Relaxed structures from a DFT study of NH3 adsorbed on bare C54-TiSi2(001)

They can include metastable forms and reference structures, such as a clean host or a free molecule. Learned potentials proposed many of the starting structures, and made any amorphous part.

A slab (3 H, 1 N, 64 Si and 32 Ti atoms), relaxed in r2SCAN+rVV10 with the first 48 atoms held:
100
Lattice="12.5473 0 0 -1.763 12.492 0 0 0 23" pbc="T T F"
Si 4.962 0.254 5
Ti 2.242 0.781 5
Si 12.07 1.307 5
Si 9.447 1.816 5
Ti 6.727 2.342 5
Si 4.008 2.869 5
Si 1.384 3.377 5
Ti 11.212 3.904 5
Si 8.493 4.43 5
Si 5.869 4.939 5
Ti 3.15 5.465 5
Si 0.43 5.992 5
Si 10.354 6.5 5
Ti 7.635 7.027 5
Si 4.915 7.553 5
Si 2.292 8.062 5
Ti -0.428 8.588 5
Si 9.4 9.115 5
Si 6.776 9.623 5
Ti 4.057 10.15 5
Si 1.337 10.676 5
Si -1.286 11.184 5
Ti 8.542 11.711 5
Si 5.822 12.238 5
Ti 0 0 7.127
Si 9.828 0.527 7.127
Si 7.204 1.035 7.127
Ti 4.485 1.562 7.127
Si 1.765 2.088 7.127
Si 11.689 2.596 7.127
Ti 8.97 3.123 7.127
Si 6.25 3.65 7.127
Si 3.627 4.158 7.127
Ti 0.907 4.684 7.127
Si 10.735 5.211 7.127
Si 8.112 5.719 7.127
Ti 5.392 6.246 7.127
Si 2.673 6.773 7.127
Si 0.049 7.281 7.127
Ti 9.877 7.808 7.127
Si 7.157 8.334 7.127
Si 4.534 8.842 7.127
Ti 1.815 9.369 7.127
Si -0.905 9.896 7.127
Si 9.019 10.404 7.127
Ti 6.299 10.931 7.127
Si 3.58 11.457 7.127
Si 0.956 11.965 7.127
Ti 6.276 0.001 9.247
Ti 2.698 3.123 9.247
Ti -0.879 6.245 9.247
Ti 8.085 9.367 9.246
Si 3.533 0.579 9.29
Si 0.905 1.087 9.279
Ti 10.755 1.562 9.345
Si 8.065 2.053 9.259
Si 5.431 2.543 9.287
Si -0.03 3.686 9.323
Si 9.889 4.189 9.258
Ti 7.181 4.686 9.348
Si 4.483 5.184 9.259
Si 1.852 5.667 9.293
Si 8.934 6.824 9.29
Si 6.299 7.319 9.261
Ti 3.602 7.81 9.348
Si 0.904 8.304 9.265
Si 10.822 8.789 9.287
Si 5.352 9.948 9.289
Si 2.722 10.442 9.262
Ti 0.024 10.932 9.341
Si 9.882 11.422 9.26
Si 7.244 11.912 9.289
Si 11.243 0.017 11.386
Ti 8.593 0.731 11.384
Si 3.187 1.944 11.449
Si 10.215 3.073 11.378
Si 7.704 3.161 11.395
Ti 5.053 3.873 11.38
Ti 9.336 5.509 11.389
Si 6.658 6.216 11.395
Si 4.141 6.293 11.394
Ti 1.442 6.982 11.39
Ti 5.756 8.641 11.388
Si 3.068 9.332 11.395
Si 0.554 9.425 11.399
Ti 10.409 10.095 11.389
Ti 2.173 11.759 11.393
Si -0.533 12.411 11.384
Si 5.844 1.178 11.47
Ti 0.399 2.388 11.503
Si 2.309 4.328 11.458
Si -0.483 5.096 11.478
Si 11.235 7.452 11.454
Si 8.501 8.181 11.467
Si 7.672 10.538 11.472
Si 4.909 11.313 11.472
N 0.276 2.399 13.739
H 12.073 1.818 14.097
H 1.151 2.064 14.129
H 0.129 3.347 14.072

A slab (3 H, 1 N, 64 Si and 32 Ti atoms), relaxed in rev-vdW-DF2 with the first 48 atoms held:
100
Lattice="12.6175 0 0 -1.7729 12.5619 0 0 0 23.1288" pbc="T T F"
Si 4.99 0.255 5.028
Ti 2.255 0.785 5.028
Si 12.138 1.314 5.028
Si 9.5 1.826 5.028
Ti 6.765 2.355 5.028
Si 4.03 2.885 5.028
Si 1.392 3.396 5.028
Ti 11.275 3.926 5.028
Si 8.541 4.455 5.028
Si 5.902 4.967 5.028
Ti 3.168 5.496 5.028
Si 0.432 6.026 5.028
Si 10.412 6.536 5.028
Ti 7.678 7.066 5.028
Si 4.942 7.595 5.028
Si 2.305 8.107 5.028
Ti -0.43 8.636 5.028
Si 9.453 9.166 5.028
Si 6.814 9.677 5.028
Ti 4.08 10.207 5.028
Si 1.344 10.736 5.028
Si -1.293 11.247 5.028
Ti 8.59 11.777 5.028
Si 5.855 12.306 5.028
Ti 0 0 7.167
Si 9.883 0.53 7.167
Si 7.244 1.041 7.167
Ti 4.51 1.571 7.167
Si 1.775 2.1 7.167
Si 11.755 2.611 7.167
Ti 9.02 3.141 7.167
Si 6.285 3.67 7.167
Si 3.647 4.181 7.167
Ti 0.912 4.71 7.167
Si 10.795 5.24 7.167
Si 8.157 5.751 7.167
Ti 5.422 6.281 7.167
Si 2.688 6.811 7.167
Si 0.049 7.322 7.167
Ti 9.932 7.852 7.167
Si 7.197 8.381 7.167
Si 4.559 8.892 7.167
Ti 1.825 9.421 7.167
Si -0.91 9.951 7.167
Si 9.069 10.462 7.167
Ti 6.334 10.992 7.167
Si 3.6 11.521 7.167
Si 0.961 12.032 7.167
Ti 6.312 0 9.299
Si 3.56 0.577 9.339
Si 0.906 1.087 9.333
Si 8.113 2.071 9.312
Si 5.455 2.559 9.336
Ti 2.715 3.14 9.3
Si 9.94 4.207 9.311
Si 4.512 5.218 9.311
Si 1.854 5.703 9.341
Ti -0.884 6.281 9.299
Si 8.991 6.859 9.34
Si 6.331 7.353 9.313
Si 0.913 8.357 9.317
Si 10.876 8.843 9.336
Ti 8.132 9.42 9.299
Si 5.389 9.999 9.339
Si 2.735 10.493 9.314
Si 9.941 11.493 9.313
Si 7.278 11.981 9.338
Ti 10.816 1.571 9.388
Si -0.024 3.705 9.374
Ti 7.221 4.712 9.392
Ti 3.624 7.853 9.392
Ti 0.024 10.993 9.384
Ti 8.636 0.745 11.439
Si 10.282 3.072 11.444
Ti 5.067 3.897 11.433
Ti 9.4 5.533 11.443
Ti 1.441 7.03 11.444
Ti 5.797 8.681 11.443
Ti 10.46 10.161 11.443
Ti 2.2 11.817 11.448
Si 11.303 0.04 11.452
Si 5.871 1.194 11.532
Si 3.214 1.937 11.511
Si 7.742 3.2 11.459
Si 2.292 4.367 11.513
Si -0.473 5.123 11.543
Si 6.703 6.229 11.461
Si 4.155 6.344 11.46
Si 11.284 7.504 11.518
Si 8.567 8.216 11.529
Si 3.093 9.361 11.46
Si 0.551 9.5 11.464
Si 7.694 10.611 11.531
Si 4.961 11.367 11.534
Si -0.518 12.466 11.451
Ti 0.407 2.395 11.553
N 0.29 2.412 13.8
H 0.087 3.36 14.134
H 12.185 1.784 14.163
H 1.191 2.126 14.197

A slab (3 H, 1 N, 64 Si and 32 Ti atoms), relaxed in vdW-DF2 with the first 48 atoms held:
100
Lattice="12.8861 0 0 -1.8106 12.8293 0 0 0 23.621" pbc="T T F"
Si 5.096 0.261 5.135
Ti 2.303 0.802 5.135
Si 12.396 1.342 5.135
Si 9.702 1.865 5.135
Ti 6.909 2.405 5.135
Si 4.116 2.946 5.135
Si 1.421 3.468 5.135
Ti 11.515 4.009 5.135
Si 8.722 4.55 5.135
Si 6.028 5.072 5.135
Ti 3.235 5.613 5.135
Si 0.442 6.154 5.135
Si 10.634 6.676 5.135
Ti 7.841 7.217 5.135
Si 5.048 7.757 5.135
Si 2.354 8.28 5.135
Ti -0.44 8.82 5.135
Si 9.654 9.361 5.135
Si 6.959 9.883 5.135
Ti 4.166 10.424 5.135
Si 1.373 10.964 5.135
Si -1.321 11.486 5.135
Ti 8.773 12.027 5.135
Si 5.979 12.568 5.135
Ti 0 0 7.319
Si 10.093 0.541 7.319
Si 7.399 1.063 7.319
Ti 4.606 1.604 7.319
Si 1.813 2.144 7.319
Si 12.005 2.666 7.319
Ti 9.212 3.207 7.319
Si 6.419 3.749 7.319
Si 3.725 4.27 7.319
Ti 0.931 4.811 7.319
Si 11.025 5.352 7.319
Si 8.331 5.873 7.319
Ti 5.538 6.415 7.319
Si 2.745 6.956 7.319
Si 0.05 7.478 7.319
Ti 10.144 8.019 7.319
Si 7.35 8.559 7.319
Si 4.656 9.081 7.319
Ti 1.864 9.622 7.319
Si -0.929 10.163 7.319
Si 9.262 10.685 7.319
Ti 6.469 11.226 7.319
Si 3.677 11.766 7.319
Si 0.982 12.288 7.319
Si 10.004 4.327 9.445
Si 4.674 5.304 9.431
Si 2.724 10.74 9.434
Si 3.607 0.633 9.471
Ti 11.038 1.613 9.51
Si 8.281 2.202 9.539
Si 5.599 2.58 9.477
Si 0.158 3.701 9.514
Si 1.754 5.913 9.487
Si 9.12 7.031 9.511
Si 6.475 7.44 9.534
Ti 3.693 8.022 9.535
Si 0.915 8.597 9.53
Si 11.167 9.009 9.516
Si 5.639 10.136 9.49
Si 10.253 11.724 9.459
Si 7.289 12.335 9.491
Si 0.914 1.028 9.565
Ti 2.785 3.237 9.562
Ti 7.336 4.827 9.586
Ti 11.969 6.366 9.591
Ti 8.31 9.652 9.579
Ti 0.065 11.2 9.568
Ti 4.627 12.795 9.585
Si 11.4 3.754 11.285
Si 3.473 5.992 11.442
Si 3.959 10.096 11.449
Si 8.953 12.395 11.384
Ti 8.525 0.782 11.634
Ti 5.13 3.941 11.567
Ti 9.607 5.674 11.614
Ti 1.199 7.147 11.636
Ti 6.199 8.885 11.635
Ti 10.653 10.371 11.608
Ti 2.245 12.111 11.57
Si 5.824 1.459 11.723
Si 3.353 1.775 11.695
Si 8.184 3.394 11.719
Si 8.898 8.154 11.749
Si -0.691 12.568 11.677
Ti 0.623 2.35 11.771
Si 6.225 6.303 11.751
Si 11.376 7.895 11.761
Si 1.276 9.718 11.759
Si 2.621 3.903 12.458
Si 8.197 10.298 12.518
Si 12.062 5.779 12.567
Si 4.734 12.181 12.553
H 12.007 1.557 14.027
N -0.046 2.143 13.959
H -0.272 3.05 14.371
H 0.675 1.712 14.537

A slab (3 H, 1 N, 64 Si and 32 Ti atoms), relaxed in optB88-vdW with the first 48 atoms held:
100
Lattice="12.6778 0 0 -1.7814 12.6219 0 0 0 23.2392" pbc="T T F"
Si 5.014 0.257 5.052
Ti 2.265 0.789 5.052
Si 12.195 1.321 5.052
Si 9.545 1.835 5.052
Ti 6.797 2.366 5.052
Si 4.05 2.899 5.052
Si 1.398 3.412 5.052
Ti 11.329 3.945 5.052
Si 8.581 4.476 5.052
Si 5.93 4.99 5.052
Ti 3.183 5.522 5.052
Si 0.434 6.054 5.052
Si 10.462 6.568 5.052
Ti 7.714 7.1 5.052
Si 4.966 7.632 5.052
Si 2.316 8.146 5.052
Ti -0.433 8.677 5.052
Si 9.498 9.21 5.052
Si 6.847 9.723 5.052
Ti 4.099 10.256 5.052
Si 1.351 10.787 5.052
Si -1.299 11.3 5.052
Ti 8.631 11.833 5.052
Si 5.883 12.365 5.052
Ti 0 0 7.201
Si 9.93 0.532 7.201
Si 7.279 1.046 7.201
Ti 4.532 1.578 7.201
Si 1.783 2.11 7.201
Si 11.811 2.623 7.201
Ti 9.063 3.156 7.201
Si 6.315 3.688 7.201
Si 3.665 4.201 7.201
Ti 0.916 4.733 7.201
Si 10.847 5.265 7.201
Si 8.196 5.779 7.201
Ti 5.448 6.311 7.201
Si 2.701 6.843 7.201
Si 0.049 7.357 7.201
Ti 9.98 7.889 7.201
Si 7.231 8.421 7.201
Si 4.581 8.934 7.201
Ti 1.834 9.466 7.201
Si -0.914 9.999 7.201
Si 9.113 10.512 7.201
Ti 6.364 11.045 7.201
Si 3.617 11.576 7.201
Si 0.966 12.089 7.201
Ti 6.328 0.004 9.339
Si 8.132 2.131 9.334
Ti 2.721 3.153 9.333
Si 10.029 4.17 9.339
Si 4.553 5.223 9.347
Ti -0.865 6.297 9.317
Si 9.043 6.864 9.342
Si 2.748 10.529 9.334
Si 10.085 11.515 9.339
Si 7.186 12.133 9.327
Si 3.555 0.59 9.357
Si 0.9 1.092 9.409
Ti 10.881 1.565 9.405
Si 5.463 2.563 9.35
Si -0.002 3.704 9.412
Ti 7.256 4.748 9.405
Si 1.881 5.724 9.378
Si 6.383 7.379 9.375
Ti 3.659 7.873 9.437
Si 0.936 8.396 9.356
Si 10.943 8.851 9.379
Si 5.436 10.065 9.434
Ti 0.027 11.039 9.442
Ti 8.174 9.479 9.473
Si 8.699 12.003 11.238
Ti 5.124 3.855 11.442
Ti 9.537 5.486 11.435
Ti 2.097 11.836 11.425
Ti 8.418 0.834 11.469
Si 3.225 1.87 11.523
Si 10.368 2.988 11.467
Si 7.861 3.349 11.475
Si 6.742 6.222 11.528
Si 4.167 6.279 11.519
Ti 1.475 7.058 11.467
Ti 5.776 8.68 11.498
Si 0.617 9.52 11.509
Si 3.143 9.463 11.493
Ti 10.529 10.156 11.509
Si -0.829 12.488 11.5
Si 5.685 1.114 11.584
Ti 0.546 2.48 11.624
Si 2.36 4.394 11.576
Si -0.438 5.128 11.551
Si 11.439 7.519 11.567
Si 8.91 7.953 11.554
Si 4.869 11.445 11.681
Si 7.916 9.951 12.253
N 0.257 2.373 13.843
H 12.171 1.736 14.082
H 0.043 3.29 14.24
H 1.107 2.023 14.289

A slab (3 H, 1 N, 64 Si and 32 Ti atoms), relaxed in RPBE with the first 48 atoms held:
100
Lattice="12.7079 0 0 -1.7856 12.6519 0 0 0 23.2944" pbc="T T F"
Si 5.026 0.257 5.064
Ti 2.271 0.791 5.064
Si 12.225 1.324 5.064
Si 9.568 1.839 5.064
Ti 6.813 2.372 5.064
Si 4.059 2.906 5.064
Si 1.402 3.42 5.064
Ti 11.355 3.954 5.064
Si 8.602 4.487 5.064
Si 5.944 5.002 5.064
Ti 3.19 5.535 5.064
Si 0.435 6.069 5.064
Si 10.486 6.583 5.064
Ti 7.733 7.117 5.064
Si 4.978 7.65 5.064
Si 2.321 8.165 5.064
Ti -0.433 8.698 5.064
Si 9.52 9.232 5.064
Si 6.863 9.746 5.064
Ti 4.109 10.28 5.064
Si 1.354 10.813 5.064
Si -1.302 11.327 5.064
Ti 8.651 11.861 5.064
Si 5.896 12.395 5.064
Ti 0 0 7.218
Si 9.954 0.534 7.218
Si 7.296 1.048 7.218
Ti 4.542 1.582 7.218
Si 1.788 2.115 7.218
Si 11.839 2.629 7.218
Ti 9.085 3.163 7.218
Si 6.33 3.697 7.218
Si 3.673 4.211 7.218
Ti 0.919 4.744 7.218
Si 10.872 5.278 7.218
Si 8.216 5.792 7.218
Ti 5.461 6.326 7.218
Si 2.707 6.86 7.218
Si 0.05 7.374 7.218
Ti 10.003 7.908 7.218
Si 7.249 8.441 7.218
Si 4.592 8.955 7.218
Ti 1.838 9.489 7.218
Si -0.917 10.023 7.218
Si 9.134 10.537 7.218
Ti 6.38 11.071 7.218
Si 3.626 11.604 7.218
Si 0.968 12.118 7.218
Ti 6.357 0 9.361
Si 3.58 0.583 9.408
Si 0.915 1.099 9.402
Si 8.169 2.084 9.378
Si 5.499 2.575 9.406
Ti 2.735 3.162 9.364
Si 10.015 4.238 9.376
Si 4.542 5.253 9.377
Si 1.873 5.743 9.41
Ti -0.89 6.326 9.361
Si 9.05 6.909 9.41
Si 6.379 7.407 9.379
Si 0.916 8.416 9.383
Si 10.958 8.904 9.406
Ti 8.19 9.487 9.361
Si 5.423 10.073 9.409
Si 2.758 10.569 9.38
Si 10.009 11.573 9.378
Si 7.335 12.066 9.409
Ti 10.893 1.582 9.455
Si -0.028 3.731 9.45
Ti 7.273 4.745 9.459
Ti 3.649 7.908 9.459
Ti 0.024 11.072 9.451
Si 11.383 0.03 11.527
Ti 8.694 0.748 11.524
Si 10.353 3.101 11.518
Si 7.799 3.213 11.533
Ti 5.103 3.923 11.517
Ti 9.47 5.574 11.527
Si 6.75 6.284 11.534
Si 4.187 6.379 11.535
Ti 1.449 7.08 11.528
Ti 5.842 8.744 11.528
Si 3.115 9.438 11.533
Si 0.556 9.559 11.537
Ti 10.531 10.232 11.527
Ti 2.219 11.902 11.531
Si -0.526 12.563 11.523
Si 5.909 1.203 11.607
Si 3.244 1.943 11.583
Si 2.304 4.406 11.585
Si -0.473 5.155 11.617
Si 11.363 7.557 11.593
Si 8.631 8.273 11.603
Si 7.747 10.688 11.606
Si 4.999 11.446 11.607
Ti 0.415 2.414 11.657
N 0.305 2.43 13.956
H 12.279 1.822 14.326
H 0.127 3.378 14.296
H 1.196 2.123 14.352

The free adsorbate (3 H and 1 N atoms), relaxed in optB88-vdW:
4
pbc="F F F"
N -0.048 0.034 0.283
H -0.424 -0.845 -0.069
H -0.473 0.775 -0.273
H 0.946 0.036 0.058
